Relaxed structures from a DFT study of SiH2F2 adsorbed on Si-terminated CoSi2(111)

They can include metastable forms and reference structures, such as a clean host or a free molecule. Learned potentials proposed many of the starting structures, and made any amorphous part.

A slab (Co36F2H2Si73), relaxed in rev-vdW-DF2 with the first 54 atoms held:
113
Lattice="11.3475 0 0 -5.6737 9.8272 0 0 0 30" pbc="T T F"
Si 0 2.184 6
Si 3.783 2.184 6
Si 7.565 2.184 6
Si -1.891 5.46 6
Si 1.891 5.46 6
Si 5.674 5.46 6
Si -3.782 8.735 6
Si 0 8.735 6
Si 3.783 8.735 6
Co 1.891 1.092 6.772
Co 5.674 1.092 6.772
Co 9.456 1.092 6.772
Co 0 4.368 6.772
Co 3.783 4.368 6.772
Co 7.565 4.368 6.772
Co -1.891 7.643 6.772
Co 1.891 7.643 6.772
Co 5.674 7.643 6.772
Si 0 0 7.544
Si 3.783 0 7.544
Si 7.565 0 7.544
Si -1.891 3.276 7.544
Si 1.891 3.276 7.544
Si 5.674 3.276 7.544
Si -3.783 6.552 7.544
Si 0 6.552 7.544
Si 3.783 6.552 7.544
Si 1.891 1.092 9.088
Si 5.674 1.092 9.088
Si 9.456 1.092 9.088
Si 0 4.368 9.088
Si 3.783 4.368 9.088
Si 7.565 4.368 9.088
Si -1.891 7.643 9.088
Si 1.891 7.643 9.088
Si 5.674 7.643 9.088
Co 0 0 9.861
Co 3.783 0 9.861
Co 7.565 0 9.861
Co -1.891 3.276 9.861
Co 1.891 3.276 9.861
Co 5.674 3.276 9.861
Co -3.783 6.552 9.861
Co 0 6.552 9.861
Co 3.783 6.552 9.861
Si 0 2.184 10.633
Si 3.783 2.184 10.633
Si 7.565 2.184 10.633
Si -1.891 5.46 10.633
Si 1.891 5.46 10.633
Si 5.674 5.46 10.633
Si -3.782 8.735 10.633
Si 0 8.735 10.633
Si 3.783 8.735 10.633
Si -1.855 3.254 12.193
Si 1.927 3.254 12.193
Si 5.71 3.254 12.193
Si -3.746 6.53 12.193
Si 0.036 6.53 12.193
Si 3.819 6.531 12.193
Si -5.638 9.808 12.193
Si -1.855 9.807 12.193
Si 1.928 9.808 12.193
Co 0.033 2.165 12.939
Co 3.816 2.165 12.938
Co 7.598 2.165 12.939
Co -1.858 5.439 12.937
Co 1.924 5.44 12.938
Co 5.707 5.44 12.938
Co -3.75 8.717 12.937
Co 0.034 8.717 12.937
Co 3.816 8.717 12.937
Si 1.919 1.076 13.714
Si 5.702 1.076 13.714
Si 9.484 1.076 13.716
Si 0.028 4.351 13.715
Si 3.81 4.351 13.714
Si 7.593 4.351 13.715
Si -1.863 7.627 13.707
Si 1.919 7.628 13.711
Si 5.701 7.628 13.711
Si 0.029 2.167 15.258
Si 3.812 2.167 15.257
Si 7.594 2.167 15.258
Si -1.862 5.441 15.255
Si 1.921 5.442 15.255
Si 5.702 5.442 15.255
Si -3.754 8.72 15.255
Si 0.03 8.72 15.255
Si 3.812 8.72 15.255
Co 1.919 1.076 16.017
Co 5.701 1.076 16.017
Co 9.484 1.076 16.019
Co 0.027 4.352 16.019
Co 3.81 4.351 16.017
Co 7.593 4.352 16.019
Co -1.864 7.627 16.005
Co 1.92 7.628 16.012
Co 5.7 7.628 16.012
Si -1.869 3.264 16.701
Si 1.914 3.263 16.698
Si 5.696 3.263 16.698
Si -3.761 6.542 16.686
Si 0.024 6.542 16.686
Si 3.805 6.539 16.695
Si -5.65 9.813 16.699
Si -1.869 9.811 16.696
Si 1.912 9.813 16.699
H -1.886 5.847 19.461
F -0.561 7.943 19.848
F -3.149 7.982 19.839
Si -1.87 7.108 20.239
H -1.877 6.933 21.709

A slab (Co36F2H2Si73), relaxed in rev-vdW-DF2 with the first 54 atoms held:
113
Lattice="11.3475 0 0 -5.6737 9.8272 0 0 0 30" pbc="T T F"
Si 0 2.184 6
Si 3.783 2.184 6
Si 7.565 2.184 6
Si -1.891 5.46 6
Si 1.891 5.46 6
Si 5.674 5.46 6
Si -3.782 8.735 6
Si 0 8.735 6
Si 3.783 8.735 6
Co 1.891 1.092 6.772
Co 5.674 1.092 6.772
Co 9.456 1.092 6.772
Co 0 4.368 6.772
Co 3.783 4.368 6.772
Co 7.565 4.368 6.772
Co -1.891 7.643 6.772
Co 1.891 7.643 6.772
Co 5.674 7.643 6.772
Si 0 0 7.544
Si 3.783 0 7.544
Si 7.565 0 7.544
Si -1.891 3.276 7.544
Si 1.891 3.276 7.544
Si 5.674 3.276 7.544
Si -3.783 6.552 7.544
Si 0 6.552 7.544
Si 3.783 6.552 7.544
Si 1.891 1.092 9.088
Si 5.674 1.092 9.088
Si 9.456 1.092 9.088
Si 0 4.368 9.088
Si 3.783 4.368 9.088
Si 7.565 4.368 9.088
Si -1.891 7.643 9.088
Si 1.891 7.643 9.088
Si 5.674 7.643 9.088
Co 0 0 9.861
Co 3.783 0 9.861
Co 7.565 0 9.861
Co -1.891 3.276 9.861
Co 1.891 3.276 9.861
Co 5.674 3.276 9.861
Co -3.783 6.552 9.861
Co 0 6.552 9.861
Co 3.783 6.552 9.861
Si 0 2.184 10.633
Si 3.783 2.184 10.633
Si 7.565 2.184 10.633
Si -1.891 5.46 10.633
Si 1.891 5.46 10.633
Si 5.674 5.46 10.633
Si -3.782 8.735 10.633
Si 0 8.735 10.633
Si 3.783 8.735 10.633
Si -1.855 3.254 12.193
Si 1.928 3.255 12.193
Si 5.71 3.255 12.193
Si -3.747 6.531 12.193
Si 0.037 6.531 12.193
Si 3.819 6.531 12.193
Si -5.638 9.805 12.193
Si -1.855 9.806 12.193
Si 1.928 9.806 12.193
Co 0.033 2.163 12.937
Co 3.816 2.165 12.938
Co 7.598 2.164 12.938
Co -1.859 5.441 12.936
Co 1.926 5.441 12.937
Co 5.706 5.441 12.938
Co -3.75 8.716 12.938
Co 0.034 8.716 12.938
Co 3.815 8.716 12.939
Si 1.919 1.075 13.714
Si 5.702 1.076 13.714
Si 9.484 1.076 13.715
Si 0.028 4.351 13.707
Si 3.811 4.352 13.714
Si 7.592 4.351 13.712
Si -1.864 7.628 13.712
Si 1.919 7.628 13.714
Si 5.701 7.627 13.715
Si 0.029 2.166 15.254
Si 3.812 2.167 15.256
Si 7.594 2.166 15.256
Si -1.863 5.443 15.255
Si 1.921 5.443 15.254
Si 5.703 5.443 15.257
Si -3.754 8.718 15.257
Si 0.03 8.719 15.256
Si 3.812 8.718 15.258
Co 1.918 1.075 16.017
Co 5.701 1.076 16.017
Co 9.484 1.076 16.018
Co 0.028 4.351 16.006
Co 3.81 4.352 16.017
Co 7.592 4.352 16.013
Co -1.864 7.628 16.013
Co 1.919 7.627 16.018
Co 5.702 7.627 16.018
Si -1.869 3.265 16.69
Si 1.913 3.263 16.687
Si 5.696 3.263 16.697
Si -3.758 6.537 16.7
Si 0.02 6.537 16.689
Si 3.805 6.538 16.7
Si -5.651 9.814 16.699
Si -1.869 9.814 16.697
Si 1.913 9.815 16.698
H 0.035 2.916 19.612
H 1.278 5.09 19.593
F -1.227 5.081 19.718
Si 0.125 4.311 20.104
F 0.208 4.278 21.7

A slab (Co36F2H2Si73), relaxed in rev-vdW-DF2 with the first 54 atoms held:
113
Lattice="11.3475 0 0 -5.6737 9.8272 0 0 0 30" pbc="T T F"
Si 0 2.184 6
Si 3.783 2.184 6
Si 7.565 2.184 6
Si -1.891 5.46 6
Si 1.891 5.46 6
Si 5.674 5.46 6
Si -3.782 8.735 6
Si 0 8.735 6
Si 3.783 8.735 6
Co 1.891 1.092 6.772
Co 5.674 1.092 6.772
Co 9.456 1.092 6.772
Co 0 4.368 6.772
Co 3.783 4.368 6.772
Co 7.565 4.368 6.772
Co -1.891 7.643 6.772
Co 1.891 7.643 6.772
Co 5.674 7.643 6.772
Si 0 0 7.544
Si 3.783 0 7.544
Si 7.565 0 7.544
Si -1.891 3.276 7.544
Si 1.891 3.276 7.544
Si 5.674 3.276 7.544
Si -3.783 6.552 7.544
Si 0 6.552 7.544
Si 3.783 6.552 7.544
Si 1.891 1.092 9.088
Si 5.674 1.092 9.088
Si 9.456 1.092 9.088
Si 0 4.368 9.088
Si 3.783 4.368 9.088
Si 7.565 4.368 9.088
Si -1.891 7.643 9.088
Si 1.891 7.643 9.088
Si 5.674 7.643 9.088
Co 0 0 9.861
Co 3.783 0 9.861
Co 7.565 0 9.861
Co -1.891 3.276 9.861
Co 1.891 3.276 9.861
Co 5.674 3.276 9.861
Co -3.783 6.552 9.861
Co 0 6.552 9.861
Co 3.783 6.552 9.861
Si 0 2.184 10.633
Si 3.783 2.184 10.633
Si 7.565 2.184 10.633
Si -1.891 5.46 10.633
Si 1.891 5.46 10.633
Si 5.674 5.46 10.633
Si -3.782 8.735 10.633
Si 0 8.735 10.633
Si 3.783 8.735 10.633
Si -1.855 3.255 12.193
Si 1.928 3.255 12.193
Si 5.709 3.254 12.193
Si -3.746 6.531 12.193
Si 0.037 6.531 12.193
Si 3.817 6.53 12.193
Si -5.638 9.806 12.193
Si -1.855 9.806 12.193
Si 1.926 9.805 12.193
Co 0.034 2.165 12.938
Co 3.815 2.165 12.938
Co 7.597 2.163 12.937
Co -1.857 5.441 12.937
Co 1.924 5.44 12.939
Co 5.705 5.441 12.937
Co -3.749 8.717 12.938
Co 0.033 8.716 12.939
Co 3.814 8.716 12.937
Si 1.919 1.076 13.714
Si 5.701 1.076 13.714
Si 9.484 1.075 13.711
Si 0.028 4.351 13.715
Si 3.81 4.351 13.714
Si 7.593 4.351 13.707
Si -1.864 7.628 13.715
Si 1.919 7.627 13.715
Si 5.701 7.627 13.711
Si 0.03 2.167 15.255
Si 3.812 2.167 15.257
Si 7.593 2.166 15.255
Si -1.861 5.444 15.255
Si 1.92 5.443 15.258
Si 5.701 5.442 15.255
Si -3.753 8.72 15.255
Si 0.029 8.718 15.258
Si 3.81 8.717 15.255
Co 1.919 1.076 16.017
Co 5.701 1.076 16.017
Co 9.484 1.074 16.011
Co 0.027 4.351 16.019
Co 3.81 4.351 16.017
Co 7.593 4.352 16.005
Co -1.864 7.627 16.019
Co 1.918 7.627 16.019
Co 5.7 7.628 16.011
Si -1.871 3.26 16.686
Si 1.913 3.263 16.698
Si 5.699 3.264 16.697
Si -3.764 6.538 16.686
Si 0.021 6.538 16.7
Si 3.806 6.538 16.698
Si -5.652 9.814 16.695
Si -1.87 9.814 16.698
Si 1.914 9.816 16.698
H -2.139 5.292 19.412
F 8.037 3.12 19.867
F 6.74 5.359 19.862
Si 8.139 4.675 20.232
H 8.331 4.789 21.695

A slab (Co36F2H2Si73), relaxed in rev-vdW-DF2 with the first 54 atoms held:
113
Lattice="11.3475 0 0 -5.6737 9.8272 0 0 0 30" pbc="T T F"
Si 0 2.184 6
Si 3.783 2.184 6
Si 7.565 2.184 6
Si -1.891 5.46 6
Si 1.891 5.46 6
Si 5.674 5.46 6
Si -3.782 8.735 6
Si 0 8.735 6
Si 3.783 8.735 6
Co 1.891 1.092 6.772
Co 5.674 1.092 6.772
Co 9.456 1.092 6.772
Co 0 4.368 6.772
Co 3.783 4.368 6.772
Co 7.565 4.368 6.772
Co -1.891 7.643 6.772
Co 1.891 7.643 6.772
Co 5.674 7.643 6.772
Si 0 0 7.544
Si 3.783 0 7.544
Si 7.565 0 7.544
Si -1.891 3.276 7.544
Si 1.891 3.276 7.544
Si 5.674 3.276 7.544
Si -3.783 6.552 7.544
Si 0 6.552 7.544
Si 3.783 6.552 7.544
Si 1.891 1.092 9.088
Si 5.674 1.092 9.088
Si 9.456 1.092 9.088
Si 0 4.368 9.088
Si 3.783 4.368 9.088
Si 7.565 4.368 9.088
Si -1.891 7.643 9.088
Si 1.891 7.643 9.088
Si 5.674 7.643 9.088
Co 0 0 9.861
Co 3.783 0 9.861
Co 7.565 0 9.861
Co -1.891 3.276 9.861
Co 1.891 3.276 9.861
Co 5.674 3.276 9.861
Co -3.783 6.552 9.861
Co 0 6.552 9.861
Co 3.783 6.552 9.861
Si 0 2.184 10.633
Si 3.783 2.184 10.633
Si 7.565 2.184 10.633
Si -1.891 5.46 10.633
Si 1.891 5.46 10.633
Si 5.674 5.46 10.633
Si -3.782 8.735 10.633
Si 0 8.735 10.633
Si 3.783 8.735 10.633
Si -1.856 3.255 12.193
Si 1.928 3.255 12.193
Si 5.71 3.256 12.193
Si -3.747 6.529 12.193
Si 0.036 6.531 12.193
Si 3.819 6.53 12.193
Si -5.638 9.806 12.193
Si -1.855 9.806 12.193
Si 1.927 9.806 12.193
Co 0.032 2.165 12.936
Co 3.817 2.166 12.937
Co 7.597 2.165 12.938
Co -1.859 5.441 12.938
Co 1.925 5.441 12.938
Co 5.706 5.441 12.939
Co -3.75 8.714 12.937
Co 0.033 8.716 12.938
Co 3.815 8.716 12.938
Si 1.919 1.076 13.707
Si 5.702 1.076 13.714
Si 9.483 1.076 13.712
Si 0.027 4.352 13.712
Si 3.81 4.352 13.715
Si 7.593 4.352 13.715
Si -1.864 7.627 13.714
Si 1.919 7.627 13.714
Si 5.701 7.627 13.715
Si 0.028 2.168 15.255
Si 3.812 2.168 15.255
Si 7.594 2.168 15.257
Si -1.863 5.442 15.257
Si 1.921 5.443 15.256
Si 5.703 5.442 15.258
Si -3.754 8.717 15.254
Si 0.029 8.718 15.256
Si 3.811 8.718 15.256
Co 1.918 1.076 16.006
Co 5.701 1.077 16.017
Co 9.482 1.076 16.013
Co 0.027 4.352 16.013
Co 3.81 4.351 16.018
Co 7.593 4.351 16.018
Co -1.865 7.627 16.017
Co 1.918 7.627 16.017
Co 5.701 7.628 16.018
Si -1.868 3.262 16.7
Si 1.911 3.262 16.691
Si 5.696 3.263 16.699
Si -3.761 6.539 16.7
Si 0.022 6.538 16.697
Si 3.804 6.539 16.699
Si -5.652 9.817 16.69
Si -1.87 9.815 16.687
Si 1.913 9.814 16.697
H 3.16 1.791 19.598
H -3.752 9.441 19.587
F 0.657 1.772 19.761
Si 2.017 0.997 20.109
F 2.126 0.926 21.702

A slab (Co36F2H2Si73), relaxed in rev-vdW-DF2 with the first 54 atoms held:
113
Lattice="11.3475 0 0 -5.6737 9.8272 0 0 0 30" pbc="T T F"
Si 0 2.184 6
Si 3.783 2.184 6
Si 7.565 2.184 6
Si -1.891 5.46 6
Si 1.891 5.46 6
Si 5.674 5.46 6
Si -3.782 8.735 6
Si 0 8.735 6
Si 3.783 8.735 6
Co 1.891 1.092 6.772
Co 5.674 1.092 6.772
Co 9.456 1.092 6.772
Co 0 4.368 6.772
Co 3.783 4.368 6.772
Co 7.565 4.368 6.772
Co -1.891 7.643 6.772
Co 1.891 7.643 6.772
Co 5.674 7.643 6.772
Si 0 0 7.544
Si 3.783 0 7.544
Si 7.565 0 7.544
Si -1.891 3.276 7.544
Si 1.891 3.276 7.544
Si 5.674 3.276 7.544
Si -3.783 6.552 7.544
Si 0 6.552 7.544
Si 3.783 6.552 7.544
Si 1.891 1.092 9.088
Si 5.674 1.092 9.088
Si 9.456 1.092 9.088
Si 0 4.368 9.088
Si 3.783 4.368 9.088
Si 7.565 4.368 9.088
Si -1.891 7.643 9.088
Si 1.891 7.643 9.088
Si 5.674 7.643 9.088
Co 0 0 9.861
Co 3.783 0 9.861
Co 7.565 0 9.861
Co -1.891 3.276 9.861
Co 1.891 3.276 9.861
Co 5.674 3.276 9.861
Co -3.783 6.552 9.861
Co 0 6.552 9.861
Co 3.783 6.552 9.861
Si 0 2.184 10.633
Si 3.783 2.184 10.633
Si 7.565 2.184 10.633
Si -1.891 5.46 10.633
Si 1.891 5.46 10.633
Si 5.674 5.46 10.633
Si -3.782 8.735 10.633
Si 0 8.735 10.633
Si 3.783 8.735 10.633
Si -1.854 3.255 12.193
Si 1.926 3.256 12.193
Si 5.709 3.256 12.193
Si -3.747 6.531 12.193
Si 0.036 6.53 12.193
Si 3.818 6.531 12.193
Si -5.638 9.807 12.193
Si -1.856 9.806 12.193
Si 1.927 9.806 12.193
Co 0.033 2.165 12.939
Co 3.813 2.166 12.937
Co 7.599 2.165 12.936
Co -1.858 5.44 12.937
Co 1.924 5.441 12.939
Co 5.706 5.441 12.937
Co -3.751 8.717 12.937
Co 0.033 8.715 12.936
Co 3.815 8.717 12.938
Si 1.918 1.076 13.715
Si 5.701 1.076 13.707
Si 9.484 1.076 13.714
Si 0.027 4.352 13.715
Si 3.81 4.352 13.714
Si 7.592 4.352 13.711
Si -1.864 7.627 13.711
Si 1.919 7.628 13.714
Si 5.701 7.628 13.714
Si 0.029 2.168 15.258
Si 3.809 2.168 15.254
Si 7.595 2.167 15.255
Si -1.861 5.442 15.255
Si 1.919 5.443 15.258
Si 5.702 5.445 15.255
Si -3.755 8.719 15.255
Si 0.029 8.718 15.255
Si 3.81 8.719 15.257
Co 1.918 1.077 16.018
Co 5.7 1.077 16.005
Co 9.483 1.076 16.017
Co 0.027 4.352 16.019
Co 3.809 4.352 16.018
Co 7.593 4.353 16.012
Co -1.865 7.627 16.012
Co 1.918 7.628 16.017
Co 5.7 7.628 16.017
Si -1.872 3.263 16.698
Si 1.913 3.263 16.701
Si 5.699 3.263 16.685
Si -3.761 6.539 16.695
Si 0.021 6.541 16.698
Si 3.804 6.539 16.698
Si -5.652 9.815 16.698
Si -1.868 9.812 16.686
Si 1.909 9.817 16.697
H 4.079 2.018 19.406
F 6.546 2.091 19.859
F -0.422 9.675 19.862
Si 5.147 1.403 20.227
H 4.953 1.517 21.69
